Relaxed structures: PtS2 on In2Se3-tet

In the stack, the two sheets are strained by up to about 3% to share a cell.

The stack (In6Pt4S8Se9), relaxed in r2SCAN+rVV10:
27
Lattice="7.0188 0 0 3.5094 6.0785 0 0 0 26.657" pbc="T T F"
Se 3.509 2.026 7.006
Se 7.019 4.052 7.007
Se 3.509 6.078 7.006
In 4.679 0.001 8.317
In 1.17 2.026 8.317
In 4.679 4.052 8.317
Se 2.339 0.001 9.993
Se 5.848 2.025 9.992
Se 2.34 4.052 9.994
In 2.337 0.003 12.507
In 5.847 2.023 12.506
In 2.343 4.052 12.508
Se 0.001 0.002 13.744
Se 3.513 2.027 13.745
Se 7.014 4.049 13.72
S 2.06 1.18 17.154
S 5.575 1.184 17.152
S 3.821 4.222 17.152
S 7.332 4.225 17.173
Pt 0.309 0.169 18.408
Pt 3.82 0.172 18.411
Pt 2.066 3.208 18.412
Pt 5.574 3.209 18.411
S 3.821 2.197 19.667
S 7.33 2.195 19.666
S 5.574 5.237 19.666
S 9.083 5.235 19.666
